Relaxed crystal structures

CsMn2P2 (I4/mmm), relaxed in r2SCAN:
{"group": "I4/mmm", "cell": {"a": 4.173, "c": 14.053}, "sites": [["Cs", "2a", 0, 0, 0], ["Mn", "4d", 0, 0.5, 0.25], ["P", "4e", 0, 0, 0.3313]]}

LiMn2P2 (P-4m2), relaxed in r2SCAN:
{"group": "P-4m2", "cell": {"a": 3.994, "c": 5.616}, "sites": [["Li", "1b", 0.5, 0.5, 0], ["Mn", "1a", 0, 0, 0], ["Mn", "1c", 0.5, 0.5, 0.5], ["P", "2g", 0, 0.5, 0.2479]]}

Mn2CoP2 (P-4m2), relaxed in r2SCAN:
{"group": "P-4m2", "cell": {"a": 3.454, "c": 5.635}, "sites": [["Co", "1a", 0, 0, 0], ["Mn", "2g", 0, 0.5, 0.6618], ["P", "2g", 0, 0.5, 0.234]]}

Mn2NiP2 (P-4m2), relaxed in r2SCAN:
{"group": "P-4m2", "cell": {"a": 3.449, "c": 5.705}, "sites": [["Ni", "1a", 0, 0, 0], ["Mn", "2g", 0, 0.5, 0.6578], ["P", "2g", 0, 0.5, 0.2452]]}

Mn2RuP2 (P-4m2), relaxed in r2SCAN:
{"group": "P-4m2", "cell": {"a": 3.237, "c": 6.388}, "sites": [["Ru", "1a", 0, 0, 0], ["Mn", "2g", 0, 0.5, 0.6221], ["P", "2g", 0, 0.5, 0.2535]]}

Mn2RhP2 (P-4m2), relaxed in r2SCAN:
{"group": "P-4m2", "cell": {"a": 3.407, "c": 6.125}, "sites": [["Rh", "1a", 0, 0, 0], ["Mn", "2g", 0, 0.5, 0.6466], ["P", "2g", 0, 0.5, 0.2572]]}

Mn2RuP2 (P42/nmc), relaxed in r2SCAN:
{"group": "P4_2/nmc", "origin": 1, "cell": {"a": 3.224, "c": 12.837}, "sites": [["Ru", "2a", 0, 0, 0], ["Mn", "4d", 0, 0.5, 0.311], ["P", "4d", 0, 0.5, 0.1271]]}

Mn2IrP2 (P42/nmc), relaxed in r2SCAN:
{"group": "P4_2/nmc", "origin": 1, "cell": {"a": 3.553, "c": 11.77}, "sites": [["Ir", "2a", 0, 0, 0], ["Mn", "4d", 0, 0.5, 0.3258], ["P", "4d", 0, 0.5, 0.125]]}

Mn2CoP2 (P42/nmc), relaxed in r2SCAN:
{"group": "P4_2/nmc", "origin": 1, "cell": {"a": 3.479, "c": 11.124}, "sites": [["Co", "2a", 0, 0, 0], ["Mn", "4d", 0, 0.5, 0.3316], ["P", "4d", 0, 0.5, 0.1164]]}

TcMn2P2 (P42/nmc), relaxed in r2SCAN:
{"group": "P4_2/nmc", "origin": 1, "cell": {"a": 3.203, "c": 13.006}, "sites": [["Tc", "2a", 0, 0, 0], ["Mn", "4d", 0, 0.5, 0.3105], ["P", "4d", 0, 0.5, 0.129]]}

Mn2RuP2 (P42/nmc), relaxed in PBE:
{"group": "P4_2/nmc", "origin": 1, "cell": {"a": 3.177, "c": 12.98}, "sites": [["Ru", "2a", 0, 0, 0], ["Mn", "4d", 0, 0.5, 0.3111], ["P", "4d", 0, 0.5, 0.1296]]}
